Relaxed point defects in TlKAlInTe4 (P4/nbm)

Each is one defect in a periodic cell, named by the atoms that it adds and removes. Nearby atoms may have rearranged, and its site needn't be the most stable one. Unless it was free, the lattice is the bulk crystal's, which may come from another functional.

One interstitial In atom (Al6In7K6Te24Tl6, charge +3), relaxed in r2SCAN+rVV10:
49
Lattice="0 8.5447 7.1015 8.5447 0 7.1015 8.5447 8.5447 -7.1015" pbc="T T T"
K 8.509 8.535 -3.504
In 12.695 8.626 -3.47
Te 9.99 11.373 -1.659
Te 7.083 5.79 -1.632
Te 11.335 7.022 -1.631
Al 8.611 4.373 -0.014
Al 12.765 8.509 0.04
Tl 8.623 8.625 -0.001
Tl 12.721 12.634 0.041
Al 8.541 12.861 0.013
Tl 4.243 4.225 0.087
Al 4.573 8.547 0.061
Tl 16.883 8.548 0.07
Te 2.636 1.503 1.745
Te 7.089 2.986 1.741
Te 10.065 5.822 1.66
Te 5.85 6.926 1.7
Te 14.248 7.05 1.701
Te 11.298 10.009 1.696
Te 7.086 11.353 1.662
Te 15.559 11.377 1.674
Te 9.978 14.342 1.685
In 4.155 8.12 3.532
In 12.934 8.714 3.536
K 4.33 12.841 3.515
K 4.288 4.189 3.64
K 8.484 8.629 3.576
In 8.521 12.837 3.565
K 12.747 12.802 3.59
In 16.971 12.817 3.615
In 8.749 4.442 3.671
Te 5.348 9.998 5.413
Te 5.7 1.47 5.498
Te 10.04 2.815 5.497
Te 7.138 5.839 5.491
Te 2.616 6.87 5.468
Te 11.641 7.018 5.48
Te 14.381 10.112 5.478
Te 9.988 11.347 5.476
Te 15.582 14.358 5.484
Al 8.521 4.266 7.135
Tl 9.624 8.256 7.089
Al 3.819 8.482 7.125
Tl 12.91 12.853 7.1
In 7.039 9.1 7.417
Te 5.539 7.079 8.731
Te 10.012 5.711 8.818
Te 11.497 9.937 8.816
K 8.537 8.588 10.754

One interstitial In atom (Al6In7K6Te24Tl6, charge +1), relaxed in r2SCAN+rVV10:
49
Lattice="0 8.5447 7.1015 8.5447 0 7.1015 8.5447 8.5447 -7.1015" pbc="T T T"
K 8.526 8.57 -3.553
In 12.587 8.469 -3.519
Te 7.062 5.89 -1.759
Te 10 11.346 -1.675
Te 11.251 6.978 -1.612
Tl 4.071 4.306 -0.134
Al 8.628 4.516 -0.138
Al 12.693 8.475 0.028
Tl 8.422 8.639 -0.005
Tl 16.908 8.557 0.025
Al 8.534 12.84 -0.023
Tl 12.807 12.63 0.054
Te 6.827 3.422 1.468
Te 2.76 1.484 1.635
Te 10.049 5.854 1.645
Te 14.226 7.038 1.645
Te 5.685 7.069 1.589
Te 15.595 11.28 1.632
Te 7.065 11.36 1.641
Te 9.99 14.32 1.615
Te 11.267 9.994 1.675
In 8.543 4.427 3.525
In 12.802 8.565 3.536
In 17.049 12.759 3.525
In 8.527 12.864 3.519
K 4.213 4.24 3.554
In 4.398 8.53 3.596
K 8.475 8.585 3.562
K 12.757 12.777 3.565
Te 9.901 2.716 5.289
Te 5.615 1.428 5.442
Te 11.306 7.112 5.43
Te 14.23 10.055 5.442
Te 9.976 11.383 5.446
Te 15.607 14.299 5.404
Te 7.089 5.783 5.495
Te 5.755 10.074 5.507
Te 3.232 6.833 5.59
Al 8.504 4.178 7.03
Tl 8.688 8.456 7.135
Al 12.762 8.586 7.109
Tl 12.858 12.76 7.11
Al 4.317 8.583 7.157
Te 10.005 5.617 8.674
Te 5.589 6.97 8.834
Te 11.317 9.989 8.85
In 7.239 9.429 9.796
K 12.809 12.795 10.63
K 9.417 7.863 11.054

One interstitial In atom (Al6In7K6Te24Tl6, charge +2, atomic moments summing to 0.6 μB), relaxed in r2SCAN+rVV10:
49
Lattice="0 8.5447 7.1015 8.5447 0 7.1015 8.5447 8.5447 -7.1015" pbc="T T T"
K 8.515 8.518 -3.507
In 12.665 8.61 -3.486
Te 7.115 5.775 -1.602
Te 11.323 7.029 -1.613
Te 9.991 11.342 -1.627
Al 8.617 4.351 0.046
Al 4.568 8.548 0.026
Al 12.777 8.518 0.032
Tl 8.611 8.602 0.031
Tl 16.901 8.585 0.024
Tl 12.71 12.659 0.042
Al 8.529 12.85 0.02
Tl 4.273 4.229 0.087
Te 2.609 1.498 1.737
Te 10.073 5.84 1.689
Te 5.833 6.951 1.71
Te 14.298 7.06 1.654
Te 11.321 10.002 1.71
Te 7.093 11.35 1.686
Te 15.544 11.372 1.659
Te 9.975 14.324 1.685
Te 7.101 2.999 1.808
In 4.099 8.169 3.504
In 13.005 8.708 3.516
K 4.353 12.84 3.509
K 4.299 4.203 3.638
K 8.486 8.641 3.627
In 8.546 12.824 3.592
K 12.739 12.797 3.597
In 16.974 12.76 3.628
In 8.673 4.502 3.686
Te 2.584 6.867 5.449
Te 11.757 6.993 5.389
Te 5.24 10.005 5.382
Te 5.681 1.474 5.465
Te 10.017 2.877 5.491
Te 14.419 10.126 5.477
Te 9.996 11.336 5.505
Te 15.588 14.341 5.468
Te 7.112 5.902 5.552
Tl 9.665 8.167 7.089
Al 3.803 8.462 7.122
Tl 12.917 12.85 7.104
Al 8.519 4.297 7.157
In 7.042 9.071 7.347
Te 5.457 7.04 8.748
Te 11.526 9.989 8.763
Te 10.027 5.655 8.884
K 8.525 8.616 10.681

Te in place of one K atom (Al6In6K5Te25Tl6, charge +1), relaxed in r2SCAN+rVV10:
48
Lattice="0 8.5447 7.1015 8.5447 0 7.1015 8.5447 8.5447 -7.1015" pbc="T T T"
Te 8.524 8.333 -4.847
K 4.309 4.276 -3.526
In 8.575 12.82 -3.498
Te 7.07 5.801 -1.582
Te 10.036 11.414 -1.577
Te 11.372 6.979 -1.499
Tl 8.563 8.606 -0.282
Tl 4.374 4.335 0.023
Al 8.476 12.847 0.004
Al 8.545 4.313 0.056
Al 4.251 8.552 0.077
Al 12.814 8.576 0.051
Tl 12.912 12.738 0.056
Te 2.662 1.337 1.743
Te 7.072 2.822 1.696
Te 10.007 5.808 1.688
Te 5.716 7.052 1.704
Te 11.35 10.009 1.739
Te 7.072 11.342 1.685
Te 15.707 11.272 1.681
Te 14.299 7.068 1.78
Te 9.934 14.327 1.793
K 8.497 8.544 3.444
K 4.259 4.268 3.539
In 8.534 4.339 3.566
In 4.238 8.5 3.606
K 12.838 12.747 3.635
In 12.724 16.952 3.636
In 12.804 8.592 3.674
In 8.43 12.771 3.669
Te 5.599 1.522 5.414
Te 10.155 2.958 5.39
Te 7.075 5.759 5.516
Te 2.803 6.927 5.453
Te 11.356 7.057 5.51
Te 14.277 10.043 5.539
Te 10 11.351 5.498
Te 15.587 14.315 5.452
Te 5.65 9.966 5.555
Tl 8.541 8.601 6.977
Al 8.631 4.28 7.096
Al 4.176 8.415 7.134
Tl 12.787 12.696 7.159
Te 10.015 5.744 8.798
Te 5.638 6.969 8.817
Te 11.317 10.004 8.838
K 8.451 8.502 10.31
Tl 8.588 8.744 13.443

Te in place of one K atom (Al6In6K5Te25Tl6, charge +3), relaxed in r2SCAN+rVV10:
48
Lattice="0 8.5447 7.1015 8.5447 0 7.1015 8.5447 8.5447 -7.1015" pbc="T T T"
Te 8.579 8.537 -5.016
Te 7.111 5.863 -1.569
Te 10.071 11.397 -1.581
Te 11.367 6.974 -1.472
Tl 8.565 8.607 -0.211
Al 8.566 4.316 0.038
Tl 4.438 4.367 0.026
Al 4.263 8.516 0.051
Al 12.819 8.507 0.112
Tl 12.826 12.662 0.122
Al 8.581 12.855 0.062
Te 7.041 2.794 1.628
Te 5.687 7.031 1.737
Te 7.12 11.388 1.689
Te 2.759 1.4 1.798
Te 10.012 5.729 1.765
Te 14.398 7.071 1.77
Te 11.383 9.983 1.76
Te 15.68 11.314 1.792
Te 10.007 14.407 1.769
K 8.509 8.546 3.406
K 4.277 4.28 3.591
In 8.413 4.28 3.558
In 0.154 4.36 3.629
In 4.234 8.582 3.573
K 4.307 12.778 3.612
In 8.455 12.867 3.649
In 12.879 8.583 3.676
K 12.837 12.764 3.7
In 12.788 16.865 3.667
Te 10.012 11.386 5.448
Te 5.762 1.399 5.515
Te 9.926 2.737 5.493
Te 7.041 5.761 5.517
Te 11.375 7.028 5.462
Te 2.703 7.1 5.508
Te 5.68 9.998 5.519
Te 15.724 14.437 5.522
Te 14.322 10.029 5.559
Tl 8.604 8.644 6.878
Al 8.531 4.3 7.148
Al 4.249 8.494 7.155
Tl 12.773 12.647 7.195
Te 10.034 5.76 8.734
Te 5.657 6.946 8.781
Te 11.307 10.01 8.774
K 8.436 8.519 10.166
Tl 8.589 8.634 13.373

Te in place of one K atom (Al6In6K5Te25Tl6, charge -1), loosely relaxed in r2SCAN+rVV10:
48
Lattice="0 8.5447 7.1015 8.5447 0 7.1015 8.5447 8.5447 -7.1015" pbc="T T T"
Te 8.03 8.47 -3.898
Te 10.002 11.255 -1.82
Te 7.037 5.609 -1.578
Te 11.565 7.01 -1.496
Tl 8.463 8.436 -0.518
Al 8.622 12.726 -0.077
Tl 4.31 4.187 0.032
Al 12.991 8.629 0.062
Tl 0.21 0.12 0.192
Te 15.593 11.526 1.436
Te 10.013 5.763 1.604
Te 11.387 10.027 1.633
Te 10.098 14.201 1.556
Te 2.853 1.465 1.673
Te 7.105 2.753 1.71
Te 5.688 7.014 1.651
Te 7.141 11.334 1.654
Te 14.42 7.134 1.962
K 8.544 8.568 3.345
K 4.255 4.27 3.546
In 8.565 4.332 3.525
K 12.874 12.804 3.546
In 8.57 12.907 3.518
In 4.292 8.496 3.577
K 4.286 12.782 3.56
In 12.808 17.059 3.59
In 12.677 8.648 3.687
Te 7.101 5.907 5.333
Te 5.788 1.512 5.405
Te 10.061 2.931 5.426
Te 5.74 10.018 5.444
Te 10.042 11.351 5.399
Te 2.844 7.038 5.465
Te 11.281 7.026 5.483
Te 15.661 14.254 5.462
Te 14.138 10.038 5.623
Al 8.568 4.465 7.014
Tl 4.31 4.289 7.062
Al 4.298 8.53 7.12
Tl 8.52 8.574 7.089
Tl 12.818 12.614 7.141
Al 8.565 12.732 7.116
Al 12.681 8.501 7.196
Te 10.007 5.823 8.776
Te 5.73 7.032 8.777
Te 11.259 9.977 8.879
In 8.493 4.25 10.577
K 8.545 8.523 10.823

Te in place of one K atom (Al6In6K5Te25Tl6, charge -3), loosely relaxed in r2SCAN+rVV10:
48
Lattice="0 8.5447 7.1015 8.5447 0 7.1015 8.5447 8.5447 -7.1015" pbc="T T T"
Tl 8.443 8.476 -6.609
In 12.706 8.522 -3.579
Te 8.001 8.631 -3.576
Te 11.281 6.986 -1.738
Te 10.136 11.409 -1.676
Te 7.017 5.669 -1.524
Tl 8.453 8.663 -0.518
Tl 4.231 4.353 0.003
Al 12.802 8.361 -0.049
Tl 12.762 12.667 0.023
Al 8.612 12.813 -0.016
Te 14.161 6.632 1.337
Te 15.677 11.542 1.44
Te 2.777 1.5 1.636
Te 9.94 5.737 1.576
Te 10.122 14.245 1.634
Te 5.713 7.068 1.689
Te 7.161 11.403 1.717
Te 7.062 2.707 1.756
Te 11.698 9.869 1.799
K 8.689 8.595 3.28
In 0.064 4.227 3.477
In 8.573 4.301 3.523
In 13.7 8.529 3.546
K 4.292 12.774 3.518
K 4.312 4.262 3.559
In 4.265 8.493 3.6
K 12.893 12.746 3.565
In 8.542 12.981 3.574
Te 7.139 5.924 5.311
Te 11.618 7.145 5.281
Te 5.686 1.384 5.415
Te 10.061 2.922 5.429
Te 9.919 11.28 5.403
Te 15.681 14.231 5.384
Te 2.819 7.035 5.482
Te 5.71 10.026 5.461
Te 14.127 10.279 5.83
Al 8.597 4.494 7.006
Al 4.242 8.554 7.127
Tl 8.505 8.574 7.088
Al 8.473 12.697 7.123
Tl 12.491 12.77 7.081
Al 12.734 8.57 7.177
Te 10.054 5.881 8.732
Te 5.698 7.047 8.758
Te 11.225 9.953 8.899
K 8.534 8.532 10.918

Te in place of one K atom (Al6In6K5Te25Tl6, charge +2, atomic moments summing to 0.6 μB), relaxed in r2SCAN+rVV10:
48
Lattice="0 8.5447 7.1015 8.5447 0 7.1015 8.5447 8.5447 -7.1015" pbc="T T T"
Te 8.57 8.521 -4.946
Te 7.097 5.845 -1.574
Te 10.066 11.402 -1.567
Te 11.373 6.983 -1.481
Tl 8.569 8.608 -0.23
Al 8.561 4.322 0.046
Tl 4.41 4.353 0.025
Al 8.537 12.858 0.042
Al 4.264 8.527 0.063
Al 12.821 8.544 0.091
Tl 12.839 12.698 0.1
Te 7.058 2.809 1.655
Te 10.008 5.771 1.732
Te 5.712 7.034 1.717
Te 7.11 11.374 1.699
Te 2.739 1.385 1.772
Te 14.374 7.087 1.77
Te 11.369 9.991 1.761
Te 15.698 11.297 1.756
Te 9.978 14.39 1.772
K 8.504 8.545 3.424
In 0.108 4.323 3.633
K 4.289 4.271 3.576
In 8.476 4.299 3.566
In 4.247 8.534 3.586
K 4.307 12.795 3.599
In 12.859 8.585 3.676
In 8.462 12.848 3.654
K 12.834 12.762 3.674
In 12.773 16.918 3.667
Te 5.683 1.474 5.481
Te 10.038 2.837 5.451
Te 7.066 5.755 5.523
Te 2.786 7 5.481
Te 11.374 7.037 5.481
Te 5.674 9.986 5.529
Te 10.011 11.379 5.471
Te 15.643 14.351 5.484
Te 14.306 10.038 5.557
Tl 8.59 8.63 6.914
Al 8.588 4.289 7.129
Al 4.234 8.454 7.142
Tl 12.791 12.666 7.188
Te 10.035 5.751 8.775
Te 5.657 6.962 8.809
Te 11.32 10.001 8.806
K 8.446 8.519 10.22
Tl 8.595 8.642 13.38

Te in place of one K atom (Al6In6K5Te25Tl6, charge -2, atomic moments summing to 0.6 μB), relaxed in r2SCAN+rVV10:
48
Lattice="0 8.5447 7.1015 8.5447 0 7.1015 8.5447 8.5447 -7.1015" pbc="T T T"
Tl 8.52 8.536 -6.744
Te 7.955 8.591 -3.671
In 12.733 8.514 -3.567
Te 11.33 6.985 -1.691
Te 10.071 11.38 -1.725
Te 7.012 5.66 -1.59
Tl 8.466 8.595 -0.502
Tl 4.243 4.315 0.015
Al 12.85 8.374 -0.017
Tl 12.773 12.65 0.012
Al 8.603 12.807 -0.026
Te 14.212 6.661 1.456
Te 15.648 11.533 1.495
Te 2.789 1.487 1.646
Te 9.955 5.761 1.592
Te 10.092 14.256 1.63
Te 7.07 2.75 1.719
Te 5.722 7.062 1.681
Te 7.159 11.358 1.68
Te 11.642 9.884 1.769
K 8.669 8.582 3.331
In 8.568 4.31 3.528
K 4.274 12.747 3.54
K 4.299 4.262 3.56
In 4.277 8.497 3.596
In 13.517 8.57 3.575
K 12.87 12.785 3.566
In 8.554 12.906 3.55
Te 11.584 7.137 5.321
Te 5.709 1.391 5.431
Te 10.049 2.898 5.43
Te 7.123 5.887 5.353
Te 9.96 11.303 5.419
Te 15.671 14.283 5.423
Te 2.828 7.029 5.473
Te 5.722 10.024 5.465
Te 14.141 10.278 5.794
Al 8.599 4.453 7.024
Al 4.252 8.543 7.122
Tl 8.494 8.577 7.085
Al 8.505 12.745 7.111
Tl 12.554 12.778 7.115
Al 12.75 8.571 7.189
Te 10.055 5.873 8.725
Te 5.708 7.042 8.759
Te 11.245 9.962 8.889
In 8.579 4.314 10.59
K 8.542 8.547 10.851

Te in place of one Al atom (Al5In6K6Te25Tl6, charge +2, atomic moments summing to 0.6 μB), relaxed in r2SCAN+rVV10:
48
Lattice="0 8.5447 7.1015 8.5447 0 7.1015 8.5447 8.5447 -7.1015" pbc="T T T"
K 8.641 8.459 -3.498
In 8.532 12.816 -3.418
Te 7.11 5.797 -1.659
Te 11.392 7.04 -1.644
Te 10.032 11.326 -1.618
Tl 4.424 4.28 -0.008
Al 4.276 8.526 0.016
Al 12.822 8.522 0.015
Tl 8.526 8.573 0.001
Tl 12.685 12.745 0.02
Al 8.543 12.816 0.026
Tl 8.502 17.017 0.031
Te 7.119 2.804 1.569
Te 10.078 5.809 1.601
Te 10.012 14.302 1.649
Te 2.791 1.429 1.664
Te 5.722 7.004 1.712
Te 14.301 7.052 1.67
Te 11.377 10.004 1.679
Te 7.074 11.328 1.662
Te 15.556 11.186 1.912
In 8.554 4.346 3.392
K 4.264 4.121 3.542
K 8.64 8.675 3.495
In 8.533 12.827 3.539
K 4.334 12.853 3.524
In 12.839 17.051 3.547
In 4.234 8.523 3.554
In 12.834 8.517 3.576
K 12.789 12.853 3.577
Te 6.976 5.988 5.081
Te 10.014 2.852 5.359
Te 2.748 7.03 5.411
Te 5.668 10.026 5.438
Te 10.066 11.379 5.399
Te 5.747 1.473 5.467
Te 11.373 7.029 5.478
Te 14.306 10.011 5.459
Te 15.611 14.332 5.498
Tl 8.561 8.722 7.032
Al 8.618 12.865 7.043
Te 8.364 4.364 7.081
Al 4.23 8.506 7.095
Tl 12.86 12.767 7.11
Te 5.717 7.003 8.703
Te 11.305 9.99 8.78
Te 10.033 5.8 8.887
K 8.422 8.569 10.647

Te in place of one Tl atom (Al6In6K6Te25Tl5, charge +3), relaxed in r2SCAN+rVV10:
48
Lattice="0 8.5447 7.1015 8.5447 0 7.1015 8.5447 8.5447 -7.1015" pbc="T T T"
K 8.447 8.565 -3.477
Te 10.028 11.368 -1.688
Te 7.041 5.843 -1.593
Te 11.28 6.982 -1.606
Al 8.545 4.295 -0.026
Tl 4.332 4.364 -0.035
Al 12.757 8.502 0.014
Tl 8.493 8.607 0.028
Tl 12.915 12.565 0.013
Al 8.557 12.804 -0.039
Te 2.762 1.336 1.577
Te 7.019 2.763 1.57
Te 14.298 7.057 1.613
Te 15.722 11.271 1.625
Te 7.079 11.381 1.617
Te 9.955 14.406 1.602
Te 9.966 5.716 1.704
Te 5.637 7.039 1.723
Te 11.324 9.987 1.683
K 4.265 4.222 3.52
In 8.402 4.228 3.506
K 12.819 4.297 3.518
In 0.051 4.358 3.54
In 12.848 8.512 3.548
K 8.535 8.559 3.52
In 4.229 8.69 3.504
K 12.865 12.749 3.574
In 8.386 12.895 3.57
In 12.789 16.861 3.597
Te 5.685 1.411 5.416
Te 7.076 5.774 5.442
Te 11.335 7.025 5.42
Te 5.756 10.042 5.418
Te 9.995 11.427 5.35
Te 9.936 2.721 5.474
Te 14.246 10.009 5.486
Te 15.788 14.522 5.506
Te 2.801 7.102 5.559
Te 0.627 8.461 7.047
Tl 8.608 8.603 7.012
Al 8.538 4.328 7.112
Al 4.487 8.522 7.123
Al 12.758 8.513 7.104
Tl 12.783 12.799 7.11
Te 10.02 5.809 8.716
Te 11.278 10.056 8.712
Te 5.766 6.953 8.768
K 8.454 8.616 10.514

Te in place of one Tl atom (Al6In6K6Te25Tl5, charge +1), relaxed in r2SCAN+rVV10:
48
Lattice="0 8.5447 7.1015 8.5447 0 7.1015 8.5447 8.5447 -7.1015" pbc="T T T"
Te 8.547 8.585 -6.086
K 8.556 8.566 -2.937
Te 11.346 6.988 -1.659
Te 10.045 11.383 -1.691
Te 7.055 5.774 -1.641
Tl 4.316 4.247 -0.074
Al 12.758 8.605 -0.106
Al 8.457 12.815 -0.133
Tl 8.466 8.574 0.257
Te 2.698 1.349 1.447
Te 15.707 11.273 1.421
Te 14.339 7.121 1.481
Te 9.927 14.394 1.474
Te 7.131 2.783 1.627
Te 10.017 5.816 1.612
Te 5.736 7.018 1.616
Te 7.099 11.386 1.649
Te 11.361 10.003 1.667
K 4.292 4.267 3.447
In 8.571 4.317 3.497
In 4.299 8.522 3.507
In 12.899 8.545 3.523
K 12.812 12.767 3.506
In 8.528 12.929 3.518
In 12.702 17.003 3.485
K 8.576 8.575 3.685
Te 5.59 1.524 5.292
Te 10.123 2.875 5.321
Te 2.865 6.943 5.33
Te 15.553 14.231 5.295
Te 7.108 5.791 5.397
Te 11.415 7.036 5.377
Te 5.739 9.996 5.428
Te 10.028 11.419 5.367
Te 14.261 10.044 5.47
Al 8.67 4.334 6.95
Tl 4.289 4.241 7.049
Al 4.294 8.4 6.967
Al 12.797 8.512 7.088
Tl 12.788 12.727 7.069
Al 8.571 12.842 7.08
Tl 8.519 8.568 7.199
Te 9.998 5.774 8.724
Te 5.703 7.013 8.739
Te 11.32 9.97 8.745
In 8.564 4.221 10.567
K 12.854 12.819 10.581
K 8.544 8.576 11.064

Te in place of one Tl atom (Al6In6K6Te25Tl5, charge +2, atomic moments summing to 0.6 μB), loosely relaxed in r2SCAN+rVV10:
48
Lattice="0 8.5447 7.1015 8.5447 0 7.1015 8.5447 8.5447 -7.1015" pbc="T T T"
K 8.46 8.481 -3.587
Te 10.018 11.342 -1.705
Te 7.045 5.781 -1.649
Te 11.294 6.961 -1.634
Al 8.535 4.298 -0.023
Tl 4.321 4.356 -0.04
Al 12.757 8.487 -0.007
Tl 8.475 8.577 -0.02
Tl 12.912 12.582 0.021
Al 8.62 12.766 0.034
Te 2.683 1.351 1.526
Te 7.028 2.824 1.62
Te 9.972 5.797 1.623
Te 14.274 7.038 1.612
Te 7.056 11.328 1.618
Te 15.747 11.317 1.58
Te 5.629 7.058 1.728
Te 11.325 9.974 1.66
Te 10.069 14.173 1.753
K 4.258 4.224 3.516
K 12.83 4.322 3.51
In 0.059 4.358 3.534
In 8.458 4.357 3.493
In 12.833 8.507 3.541
K 8.534 8.568 3.52
In 4.196 8.654 3.544
K 12.862 12.719 3.576
In 8.452 12.761 3.587
In 12.72 16.923 3.559
Te 5.651 1.418 5.394
Te 10.042 2.945 5.362
Te 7.056 5.833 5.438
Te 11.334 7.057 5.441
Te 5.722 10.021 5.449
Te 10.002 11.345 5.444
Te 14.258 10.003 5.464
Te 2.763 7.058 5.614
Te 15.851 14.517 5.568
Te 0.547 8.387 6.947
Al 8.582 4.38 7.062
Al 12.759 8.542 7.116
Tl 8.554 8.618 7.061
Tl 12.793 12.794 7.116
Al 4.435 8.514 7.156
Te 10.021 5.848 8.738
Te 5.749 6.974 8.803
Te 11.285 10.065 8.751
K 8.457 8.707 10.573

Te in place of one In atom (Al6In5K6Te25Tl6, charge +3), loosely relaxed in r2SCAN+rVV10:
48
Lattice="0 8.5447 7.1015 8.5447 0 7.1015 8.5447 8.5447 -7.1015" pbc="T T T"
K 8.41 8.547 -3.566
Te 7.079 5.798 -1.632
Te 10.049 11.452 -1.58
Te 11.338 6.993 -1.541
Tl 4.456 4.297 -0.023
Al 8.572 4.316 0.007
Al 4.262 8.525 -0.001
Tl 8.43 8.528 0.019
Al 12.805 8.497 0.065
Al 8.611 12.881 0.184
Te 15.386 11.102 1.076
Te 7.101 2.819 1.644
Te 10.028 5.824 1.62
Te 5.728 7.047 1.648
Te 14.269 6.962 1.623
Te 11.292 9.985 1.62
Te 2.859 1.52 1.692
Te 7.113 11.361 1.681
Te 10.07 14.353 1.804
In 12.354 16.562 3.258
In 8.567 4.335 3.503
In 12.773 8.494 3.545
In 4.327 8.571 3.543
K 8.566 8.569 3.545
K 12.811 12.67 3.546
K 4.385 4.266 3.55
Te 16.885 12.674 3.635
In 8.527 12.814 3.631
Te 10.074 2.841 5.376
Te 7.11 5.853 5.4
Te 2.856 7.091 5.448
Te 14.268 10.003 5.394
Te 5.781 10.06 5.44
Te 11.339 7.02 5.479
Te 10.042 11.358 5.471
Te 15.73 14.391 5.588
Te 5.836 1.556 5.746
Al 8.501 4.24 6.918
Tl 4.269 4.509 7.086
Tl 0.321 8.571 7.084
Al 4.339 8.59 7.072
Tl 8.576 8.736 7.065
Tl 12.796 12.682 7.139
Te 5.811 7.044 8.747
Te 11.344 9.986 8.769
Te 9.824 5.582 8.859
K 8.537 8.647 10.641
K 12.81 12.815 10.644

Te in place of one In atom (Al6In5K6Te25Tl6, charge +1), relaxed in r2SCAN+rVV10:
48
Lattice="0 8.5447 7.1015 8.5447 0 7.1015 8.5447 8.5447 -7.1015" pbc="T T T"
K 8.514 8.533 -3.5
Te 7.059 5.78 -1.644
Te 11.387 6.998 -1.627
Te 10.166 11.134 -1.314
Tl 0.03 0.04 0.004
Tl 4.28 4.22 -0.001
Al 8.547 4.293 -0.021
Tl 8.395 8.474 0.049
Al 12.797 8.497 0.044
Al 8.617 12.723 0.1
Te 15.659 11.447 1.53
Te 7.062 2.808 1.623
Te 10.01 5.777 1.623
Te 11.27 9.997 1.634
Te 5.669 7.027 1.659
Te 14.293 7.052 1.67
Te 7.046 11.337 1.698
Te 9.988 14.325 1.678
Te 2.772 1.455 1.751
Te 0.371 4.107 3.48
In 8.53 4.302 3.491
K 8.533 8.575 3.545
K 12.799 12.766 3.546
K 4.306 4.239 3.556
K 12.801 4.313 3.557
In 4.258 8.543 3.558
In 12.736 8.529 3.563
In 8.516 12.843 3.569
In 12.823 17.047 3.609
Te 7.047 5.833 5.343
Te 15.84 14.105 5.3
Te 10.011 2.814 5.369
Te 10.018 11.37 5.425
Te 5.758 1.449 5.522
Te 2.799 7.048 5.459
Te 11.25 7.063 5.524
Te 5.677 10.036 5.469
Te 14.268 9.987 5.455
Al 8.566 4.377 6.917
Tl 8.456 8.675 7.05
Tl 4.291 4.387 7.11
Al 4.24 8.543 7.136
Al 12.773 8.543 7.117
Tl 12.813 12.72 7.117
Te 10.059 5.933 8.443
Te 5.717 7.045 8.778
Te 11.326 10.023 8.779
K 8.531 8.567 10.618

Te in place of one In atom (Al6In5K6Te25Tl6, charge +2, atomic moments summing to 0.6 μB), relaxed in r2SCAN+rVV10:
48
Lattice="0 8.5447 7.1015 8.5447 0 7.1015 8.5447 8.5447 -7.1015" pbc="T T T"
K 8.505 8.514 -3.51
Te 7.041 5.766 -1.656
Te 11.382 7.009 -1.638
Te 10.159 11.167 -1.337
Tl 4.326 4.175 0.002
Al 8.54 4.295 -0.026
Tl 8.353 8.426 0.023
Al 12.802 8.496 0.022
Al 8.599 12.747 0.117
Te 15.691 11.435 1.533
Te 7.066 2.809 1.627
Te 10.002 5.793 1.61
Te 11.287 10.05 1.561
Te 5.681 7.023 1.669
Te 14.236 7.039 1.695
Te 7.044 11.319 1.674
Te 9.985 14.324 1.691
Te 2.787 1.454 1.753
Te 0.324 4.168 3.482
In 8.533 4.309 3.483
K 8.543 8.58 3.538
K 4.337 4.233 3.559
K 12.801 4.273 3.561
In 4.268 8.538 3.567
In 12.702 8.529 3.56
In 8.502 12.827 3.567
K 12.787 12.8 3.551
In 12.835 17.05 3.609
Te 10.024 2.803 5.348
Te 7.068 5.848 5.348
Te 15.812 14.135 5.323
Te 14.203 10.002 5.435
Te 10.014 11.366 5.423
Te 5.789 1.452 5.55
Te 2.8 7.047 5.469
Te 5.692 10.025 5.474
Te 11.279 7.001 5.593
Al 8.572 4.351 6.881
Tl 4.327 4.435 7.107
Al 4.253 8.54 7.142
Tl 0.091 8.576 7.099
Tl 8.432 8.714 7.058
Tl 12.754 12.718 7.129
Al 12.776 8.542 7.154
Te 10.069 5.897 8.439
Te 5.745 7.052 8.79
Te 11.317 10.014 8.798
K 8.535 8.585 10.616

K in place of one Te atom (Al6In6K7Te23Tl6, charge +1), relaxed in r2SCAN+rVV10:
48
Lattice="0 8.5447 7.1015 8.5447 0 7.1015 8.5447 8.5447 -7.1015" pbc="T T T"
K 8.567 8.497 -3.561
Te 9.991 11.367 -1.851
Te 7.092 5.779 -1.639
Te 11.312 6.985 -1.641
Al 8.542 12.808 -0.166
Tl 8.593 8.658 -0.052
Tl 4.552 4.067 0.025
Al 8.625 4.381 0.031
Al 12.747 8.469 0.021
Tl 12.692 12.661 0.03
Te 5.673 7.018 1.643
Te 11.267 9.979 1.644
Te 7.087 11.346 1.581
Te 9.958 14.276 1.573
Te 2.788 1.408 1.666
Te 10.054 5.831 1.717
Te 14.237 6.991 1.66
Te 15.343 11.061 1.727
Te 7.19 2.924 1.765
K 8.523 8.559 3.54
In 12.885 8.63 3.509
In 8.507 12.83 3.51
K 12.759 12.816 3.534
K 12.811 4.273 3.551
In 4.308 8.554 3.564
In 12.787 17.015 3.566
K 4.47 4.175 3.693
In 8.669 4.426 3.724
Te 15.67 14.246 5.226
Te 2.794 7.01 5.353
Te 11.4 7.15 5.385
Te 14.328 10.078 5.429
Te 10.003 11.394 5.444
Te 5.669 1.408 5.475
Te 5.723 10.002 5.496
Te 10.019 2.852 5.642
Te 7.2 5.801 5.712
Al 12.873 8.622 7.047
Al 4.205 8.453 7.107
Tl 8.404 8.917 7.096
Tl 12.946 12.86 7.053
Tl 16.91 16.96 7.114
Al 8.312 3.999 7.342
K 10.653 6.458 8.52
Te 5.697 7.002 8.746
Te 11.333 9.986 8.787
In 8.645 4.319 10.232
K 8.43 8.725 10.775
